Relaxed structures from a DFT study of an O vacancy near the interface of Al2O3 on GaN(0001)

They can include metastable forms and reference structures, such as a clean host or a free molecule. Learned potentials proposed many of the starting structures, and made any amorphous part.

A periodic cell (Al52Ga75H4N75O78, charge +1, net moment 1 μB), relaxed in HSE06:
284
Lattice="11.4785 0 0 -0.4415 11.47 0 -0.3313 -0.3754 23.6772" pbc="T T T"
N 7.854 5.495 0.04
N 8.734 2.455 0.125
N 2.516 4.004 0.084
N 10.949 4.783 0.141
N 0.788 10.091 0.053
N 6.532 0.171 0.24
N 0.33 1.687 0.205
N 4.743 6.264 0.174
N 6.954 8.552 0.153
N 3.894 9.362 0.186
N 1.676 7.061 0.259
N 10.04 7.828 0.288
N 9.15 10.887 0.29
Ga 5.154 1.482 0.681
Ga 2.152 2.193 0.713
Ga 7.347 3.737 0.682
Ga 10.469 3.005 0.786
Ga 4.304 4.467 0.756
Ga 1.221 5.243 0.814
Ga 9.568 6.003 0.81
Ga 6.55 6.749 0.777
Ga 3.474 7.572 0.825
Ga 0.335 8.356 0.84
Ga 5.659 9.827 0.829
Ga 2.541 10.627 0.755
Ga 10.959 11.339 0.813
Ga 8.292 0.727 0.861
Ga 8.679 9.081 0.887
N 5.181 1.444 2.67
N 2.109 2.203 2.681
N 10.497 2.973 2.733
N 7.39 3.73 2.68
N 4.303 4.491 2.717
N 6.527 6.788 2.735
N 2.538 10.623 2.717
N 8.283 0.692 2.785
N 1.225 5.264 2.752
N 9.607 6.017 2.757
N 3.434 7.564 2.76
N 0.349 8.331 2.773
N 8.719 9.091 2.81
N 5.643 9.855 2.765
N 10.949 11.376 2.751
Ga 3.429 0.937 3.349
Ga 5.635 3.216 3.338
Ga 6.503 0.185 3.373
Ga 0.35 1.699 3.367
Ga 8.72 2.485 3.377
Ga 2.546 3.977 3.367
Ga 10.938 4.752 3.391
Ga 7.836 5.5 3.365
Ga 4.759 6.274 3.361
Ga 1.67 7.046 3.397
Ga 10.054 7.804 3.394
Ga 6.951 8.57 3.408
Ga 3.867 9.358 3.379
Ga 0.792 10.113 3.407
Ga 9.174 10.885 3.405
N 6.514 0.182 5.323
N 3.422 0.936 5.31
N 0.345 1.694 5.324
N 8.735 2.47 5.333
N 5.64 3.223 5.3
N 2.539 3.984 5.327
N 10.941 4.75 5.345
N 7.846 5.516 5.319
N 4.757 6.291 5.315
N 1.665 7.043 5.345
N 10.061 7.809 5.345
N 3.867 9.357 5.331
N 6.963 8.591 5.352
N 0.783 10.107 5.351
N 9.18 10.884 5.353
Ga 4.315 4.501 5.928
Ga 6.528 6.797 5.949
Ga 11.389 -0.083 5.992
Ga 8.282 0.683 5.969
Ga 5.184 1.447 5.952
Ga 2.102 2.201 5.976
Ga 10.504 2.964 5.976
Ga 7.402 3.736 5.955
Ga 1.224 5.263 5.986
Ga 9.61 6.024 5.964
Ga 3.432 7.568 5.954
Ga 0.346 8.321 5.985
Ga 8.743 9.094 5.973
Ga 5.632 9.873 5.968
Ga 2.545 10.628 5.977
N 8.285 0.674 7.928
N 5.172 1.45 7.903
N 2.095 2.201 7.941
N 10.512 2.956 7.938
N 7.408 3.738 7.909
N 4.316 4.515 7.875
N 9.61 6.022 7.918
N 6.542 6.819 7.895
N 3.429 7.575 7.907
N 0.355 8.313 7.941
N 8.766 9.096 7.924
N 5.632 9.888 7.921
N 2.537 10.627 7.929
N -0.075 -0.093 7.951
N 1.22 5.265 7.961
Ga 8.736 2.456 8.543
Ga 5.628 3.231 8.504
Ga 2.572 3.983 8.533
Ga 7.842 5.528 8.541
Ga 4.772 6.304 8.487
Ga 6.981 8.62 8.512
Ga 3.866 9.362 8.548
Ga 6.505 0.21 8.575
Ga 3.422 0.929 8.579
Ga 0.34 1.677 8.617
Ga 10.912 4.748 8.568
Ga 1.684 7.058 8.577
Ga 10.071 7.795 8.564
Ga 0.793 10.085 8.605
Ga 9.191 10.887 8.572
N 5.618 3.248 10.438
N 4.796 6.328 10.414
N 7.001 8.673 10.449
N 6.471 0.266 10.543
N 3.389 0.923 10.541
N 8.738 2.464 10.49
N 2.604 3.983 10.495
N 10.891 4.745 10.549
N 7.82 5.529 10.507
N 10.083 7.767 10.52
N 3.861 9.372 10.496
N 9.217 10.902 10.523
N 0.326 1.655 10.618
N 1.714 7.032 10.576
N 0.807 10.022 10.574
Ga 7.379 3.721 11.029
Ga 1.234 5.218 11.002
Ga 4.377 4.567 11.059
Ga 6.531 6.872 11.057
Ga 3.512 7.584 11.11
Ga 8.79 9.122 11.068
Ga 5.64 9.922 11.065
Ga 8.28 0.681 11.184
Ga 5.108 1.538 11.197
Ga 2.11 2.22 11.16
Ga 10.464 2.947 11.159
Ga 9.553 6.028 11.204
Ga 0.349 8.238 11.239
Ga 2.543 10.608 11.208
Ga -0.06 -0.18 11.264
H 8.345 0.635 12.729
O 1.138 5.024 12.846
O 6.664 7.372 12.83
O 7.266 3.348 12.854
O 4.792 4.795 12.897
O 3.943 7.476 12.917
O 9.14 9.005 12.906
O 5.376 9.948 12.891
O 4.648 2.031 12.986
O 1.826 2.423 12.996
O 10.367 3.085 13.138
O 9.124 6.182 13.067
O -0.19 10.761 13.066
O 2.601 10.807 13.103
O 0.247 7.858 13.186
Al 8.212 7.718 13.637
Al 5.593 3.345 13.74
Al 0.572 3.553 13.781
Al 5.37 8.335 13.805
Al 8.664 2.987 13.9
Al 0.917 6.385 13.928
Al 4.077 6.037 13.953
Al 10.642 9.307 14.006
Al 4.196 10.793 13.954
Al 1.178 11.182 14.305
Al 2.969 2.382 14.385
O 8.681 1.431 14.796
Al 9.556 5.78 14.758
O 2.473 6.223 14.791
O -0.223 5.217 14.855
O 6.999 8.6 14.859
O 5.535 0.441 14.977
O 4.136 3.667 14.991
O 4.302 9.346 14.998
O 0.438 0.807 15.147
O 8.658 4.32 15.075
O 5.23 6.764 15.06
O 9.524 7.565 15.111
O 3.059 0.758 15.203
O 6.629 2.94 15.22
O 0.707 9.659 15.22
O 9.467 10.274 15.173
O 1.452 3.126 15.309
Al 10.173 0.537 15.353
Al 7.026 1.14 15.566
Al 8.005 9.642 15.912
Al 6.487 7.376 16.223
Al 7.378 4.101 16.386
Al 4.498 0.845 16.481
Al 2.391 6.513 16.538
O 7.28 11.09 16.517
Al 0.699 1.995 16.597
Al 4.289 3.973 16.731
Al -0.169 5.099 16.692
Al 4.041 9.175 16.689
O 10.382 1.462 16.823
O 2.559 8.237 16.839
O 9.668 5.795 16.904
O 0.7 6.565 16.886
Al 0.937 9.095 16.875
Al 9.576 7.577 17.065
O 7.95 8.298 17.093
O 6.165 1.414 17.179
O 3.827 2.365 17.279
O 5.892 4.476 17.391
O 3.195 5.228 17.424
O 5.282 8.078 17.382
O 10.715 8.905 17.406
O 0.053 3.563 17.475
O 3.962 10.772 17.459
O 8.524 3.76 17.736
Al 9.582 2.412 18.022
Al 7.158 0.337 18.052
O 1.531 1.405 18.116
O 1.509 9.851 18.46
O 8.511 1.152 18.732
Al 9.038 5.335 18.68
Al 3.288 2.313 18.965
O 9.662 7.168 18.954
Al 5.038 7.688 19.101
Al 10.286 9.352 19.093
Al 1.536 -0.013 19.203
Al 5.864 4.634 19.249
O 5.909 10.782 19.234
O -0.633 11.05 19.3
Al 0.316 3.47 19.375
O 2.134 3.676 19.356
O 10.715 4.957 19.366
Al 2.911 5.322 19.398
O 4.628 6.012 19.417
O 3.71 8.827 19.426
O 8.686 10.113 19.371
Al 4.088 10.66 19.373
O 10.564 2.201 19.497
O 1.655 6.643 19.451
O 3.384 0.598 19.603
Al 1.904 8.451 19.648
Al 9.857 0.505 19.703
O 4.788 3.261 19.684
O 7.534 5.161 19.694
Al -0.227 6.656 19.795
O 6.48 8.099 19.945
Al 7.113 9.683 19.877
O 0.071 8.483 20.047
O 1.567 -0.281 21.138
O 0.525 3.643 21.301
O 3.036 5.136 21.309
O 3.964 10.62 21.326
O 9.31 0.629 21.421
O 6.728 2.102 21.351
O 5.796 4.779 21.51
O 10.744 6.295 21.526
O 2.004 8.656 21.464
O 3.388 2.279 21.56
Al 5.226 2.934 21.572
O 8.963 3.852 21.59
O 7.242 9.752 21.641
Al 3.15 0.455 21.692
Al 7.6 5.122 21.663
O 8.007 6.916 21.719
O 4.808 7.642 21.734
O 10.032 9.262 21.753
Al 0.462 9.607 21.794
Al 8.335 2.135 21.921
Al 2.224 3.641 21.872
Al 10.6 4.51 21.948
Al 6.619 8.066 21.898
Al 4.468 5.894 21.995
Al 3.636 9.002 22.01
Al 9.617 7.519 22.141
Al 8.762 10.472 22.152
H 6.238 -0.234 22.898
H -0.025 1.29 22.864
H 1.344 6.71 22.918
N 3.085 0.51 23.661
N 5.252 2.866 23.654

A periodic cell (Al52Ga75H4N75O78), relaxed in HSE06:
284
Lattice="11.4785 0 0 -0.4415 11.47 0 -0.3313 -0.3754 23.6772" pbc="T T T"
N 7.848 5.49 0.046
N 0.784 10.08 0.048
N 8.73 2.451 0.127
N 2.51 3.997 0.066
N 10.942 4.778 0.134
N 6.528 0.165 0.24
N 0.325 1.681 0.2
N 4.737 6.258 0.178
N 6.951 8.55 0.157
N 3.891 9.355 0.188
N 1.672 7.055 0.26
N 10.032 7.824 0.298
N 9.144 10.888 0.279
Ga 5.146 1.473 0.677
Ga 2.148 2.189 0.699
Ga 7.34 3.732 0.679
Ga 4.294 4.46 0.748
Ga 2.535 10.617 0.749
Ga 10.465 3.002 0.78
Ga 1.217 5.234 0.801
Ga 9.562 5.997 0.807
Ga 6.545 6.745 0.774
Ga 3.47 7.566 0.823
Ga 0.33 8.349 0.838
Ga 5.654 9.821 0.827
Ga 10.954 11.331 0.801
Ga 8.289 0.723 0.856
Ga 8.674 9.083 0.884
N 5.176 1.438 2.668
N 2.105 2.198 2.674
N 10.494 2.969 2.729
N 7.386 3.725 2.679
N 4.297 4.485 2.713
N 1.221 5.258 2.745
N 6.523 6.784 2.735
N 2.533 10.617 2.713
N 10.945 11.37 2.743
N 8.28 0.688 2.783
N 9.603 6.011 2.757
N 3.429 7.559 2.76
N 0.345 8.326 2.773
N 8.715 9.089 2.808
N 5.639 9.851 2.765
Ga 3.424 0.932 3.344
Ga 5.631 3.212 3.333
Ga 6.5 0.181 3.37
Ga 0.347 1.693 3.361
Ga 8.717 2.481 3.373
Ga 2.541 3.972 3.362
Ga 10.935 4.747 3.388
Ga 7.832 5.495 3.363
Ga 4.755 6.268 3.357
Ga 1.666 7.039 3.394
Ga 10.049 7.8 3.391
Ga 6.948 8.566 3.406
Ga 3.862 9.353 3.375
Ga 0.788 10.108 3.403
Ga 9.171 10.882 3.402
N 6.513 0.179 5.32
N 3.419 0.932 5.305
N 0.342 1.69 5.319
N 8.733 2.466 5.33
N 5.638 3.22 5.295
N 2.535 3.979 5.322
N 10.938 4.746 5.342
N 7.843 5.512 5.316
N 4.755 6.287 5.312
N 1.661 7.039 5.342
N 10.058 7.805 5.342
N 6.961 8.586 5.349
N 3.863 9.353 5.327
N 0.779 10.103 5.347
N 9.179 10.88 5.35
Ga 5.181 1.444 5.949
Ga 4.312 4.496 5.924
Ga 6.526 6.793 5.95
Ga 11.386 -0.087 5.993
Ga 8.282 0.679 5.968
Ga 2.099 2.196 5.974
Ga 10.503 2.96 5.976
Ga 7.401 3.733 5.954
Ga 1.221 5.258 5.985
Ga 9.607 6.021 5.964
Ga 3.429 7.564 5.952
Ga 0.342 8.318 5.985
Ga 8.741 9.09 5.973
Ga 5.63 9.868 5.963
Ga 2.54 10.625 5.974
N -0.076 -0.097 7.949
N 8.288 0.67 7.923
N 5.172 1.448 7.897
N 2.092 2.196 7.937
N 10.513 2.952 7.937
N 7.41 3.736 7.906
N 4.314 4.511 7.868
N 9.608 6.02 7.916
N 6.541 6.815 7.895
N 3.429 7.573 7.902
N 0.351 8.312 7.938
N 8.764 9.093 7.923
N 5.632 9.885 7.912
N 2.532 10.624 7.923
N 1.217 5.26 7.956
Ga 8.736 2.452 8.547
Ga 5.629 3.23 8.504
Ga 2.571 3.978 8.531
Ga 4.77 6.299 8.488
Ga 6.978 8.618 8.515
Ga 3.865 9.363 8.542
Ga 6.507 0.206 8.569
Ga 3.421 0.926 8.579
Ga 0.339 1.67 8.625
Ga 10.906 4.745 8.572
Ga 7.842 5.527 8.551
Ga 1.681 7.056 8.573
Ga 10.068 7.792 8.572
Ga 0.79 10.084 8.613
Ga 9.192 10.882 8.58
N 5.624 3.25 10.432
N 4.792 6.321 10.411
N 6.996 8.674 10.447
N 6.479 0.262 10.524
N 3.395 0.919 10.534
N 8.741 2.46 10.487
N 2.605 3.978 10.488
N 10.885 4.745 10.548
N 7.82 5.532 10.514
N 10.078 7.764 10.522
N 3.861 9.378 10.482
N 9.221 10.896 10.527
N 0.329 1.644 10.621
N 1.711 7.031 10.559
N 0.805 10.021 10.578
Ga 7.386 3.719 11.041
Ga 1.232 5.216 10.992
Ga 4.377 4.559 11.064
Ga 6.524 6.875 11.063
Ga 3.507 7.591 11.09
Ga 8.784 9.118 11.082
Ga 5.637 9.926 11.071
Ga 8.281 0.677 11.187
Ga 5.123 1.532 11.185
Ga 2.114 2.212 11.161
Ga 10.467 2.941 11.167
Ga 9.55 6.031 11.231
Ga 0.347 8.236 11.245
Ga 2.543 10.607 11.216
Ga -0.503 11.277 11.297
H 8.33 0.62 12.727
O 1.136 5.022 12.827
O 6.636 7.381 12.827
O 7.283 3.358 12.858
O 4.778 4.783 12.908
O 3.932 7.52 12.887
O 9.114 8.995 12.913
O 5.369 9.992 12.889
O 4.695 2 12.962
O 1.837 2.424 12.991
O 10.386 3.069 13.123
O 9.116 6.19 13.095
O -0.211 10.732 13.098
O 2.585 10.805 13.099
O 0.253 7.846 13.153
Al 8.182 7.71 13.654
Al 5.599 3.331 13.761
Al 0.572 3.562 13.772
Al 5.363 8.377 13.832
Al 8.676 3.002 13.928
Al 4.085 6.081 13.903
Al 0.927 6.391 13.909
Al 4.189 10.873 13.958
Al 10.599 9.255 14.064
Al 1.159 11.119 14.343
Al 2.937 2.348 14.409
O 2.492 6.203 14.744
O 8.674 1.426 14.781
Al 9.568 5.813 14.809
O -0.181 5.254 14.855
O 7.008 8.584 14.862
O 5.551 0.511 14.984
O 4.139 3.575 15.004
O 4.323 9.42 14.99
O 8.805 4.284 15.1
O 5.151 6.832 15.051
O 9.618 7.635 15.097
O 3.079 0.709 15.191
O 0.451 0.755 15.23
O 6.678 3.04 15.229
O 0.702 9.575 15.227
O 9.442 10.298 15.199
O 1.44 3.098 15.291
Al 10.166 0.558 15.379
Al 7.027 1.233 15.591
Al 7.963 9.666 15.919
Al 6.568 7.199 16.198
Al 7.377 4.396 16.326
Al 4.505 0.843 16.494
Al 2.495 6.535 16.479
O 7.254 11.126 16.52
Al 0.688 2.037 16.626
Al 4.279 3.929 16.738
Al -0.074 5.196 16.683
Al 4.137 9.171 16.677
O 10.353 1.608 16.788
O 0.779 6.717 16.793
O 2.669 8.237 16.83
O 9.772 5.859 16.911
Al 0.959 8.925 16.863
Al 9.572 7.627 17.051
O 7.984 8.366 17.112
O 6.14 1.447 17.198
O 3.782 2.335 17.3
O 5.836 4.426 17.427
O 3.167 5.207 17.409
O 5.353 8.044 17.366
O 10.735 8.904 17.434
O 0.2 3.677 17.482
O 4.005 10.762 17.469
O 8.503 3.859 17.726
Al 9.471 2.455 18.016
Al 7.118 0.342 18.05
O 1.502 1.417 18.151
O 1.52 9.8 18.454
O 8.479 1.155 18.726
Al 9.024 5.374 18.675
Al 3.28 2.298 18.995
O 9.65 7.192 18.989
Al 5.063 7.664 19.069
Al 10.285 9.354 19.098
Al 1.54 -0.047 19.176
Al 5.855 4.609 19.23
O 5.91 10.778 19.25
Al 0.308 3.486 19.349
O -0.635 11.061 19.285
O 10.523 2.241 19.445
O 2.145 3.671 19.412
O 10.691 4.97 19.404
Al 2.899 5.326 19.39
O 4.617 6 19.424
O 1.626 6.637 19.437
O 3.732 8.801 19.439
O 8.695 10.132 19.408
Al 4.091 10.635 19.371
O 3.377 0.569 19.6
Al 9.856 0.526 19.681
O 4.79 3.235 19.713
O 7.514 5.168 19.717
Al 1.915 8.44 19.651
Al -0.248 6.667 19.824
Al 7.118 9.672 19.869
O 6.48 8.09 19.957
O 0.071 8.496 20.082
O 1.565 -0.31 21.132
O 0.504 3.623 21.299
O 3.018 5.15 21.317
O 3.962 10.608 21.332
O 9.321 0.644 21.413
O 6.723 2.082 21.368
O 5.783 4.763 21.538
O 2.013 8.628 21.471
O 3.375 2.259 21.56
Al 5.221 2.922 21.571
O 8.948 3.848 21.597
O 10.745 6.302 21.555
O 7.234 9.752 21.641
Al 3.14 0.434 21.681
Al 7.584 5.12 21.651
O 8.001 6.911 21.734
Al 2.212 3.635 21.837
O 4.814 7.631 21.755
O 10.021 9.256 21.769
Al 0.459 9.579 21.778
Al 8.333 2.133 21.922
Al 10.588 4.507 21.931
Al 6.615 8.065 21.896
Al 4.461 5.888 21.994
Al 3.642 8.987 22.006
Al 8.757 10.478 22.133
Al 9.606 7.52 22.152
H 6.234 -0.241 22.898
H -0.033 1.288 22.858
H 1.342 6.708 22.919
N 3.078 0.499 23.659
N 5.244 2.855 23.659
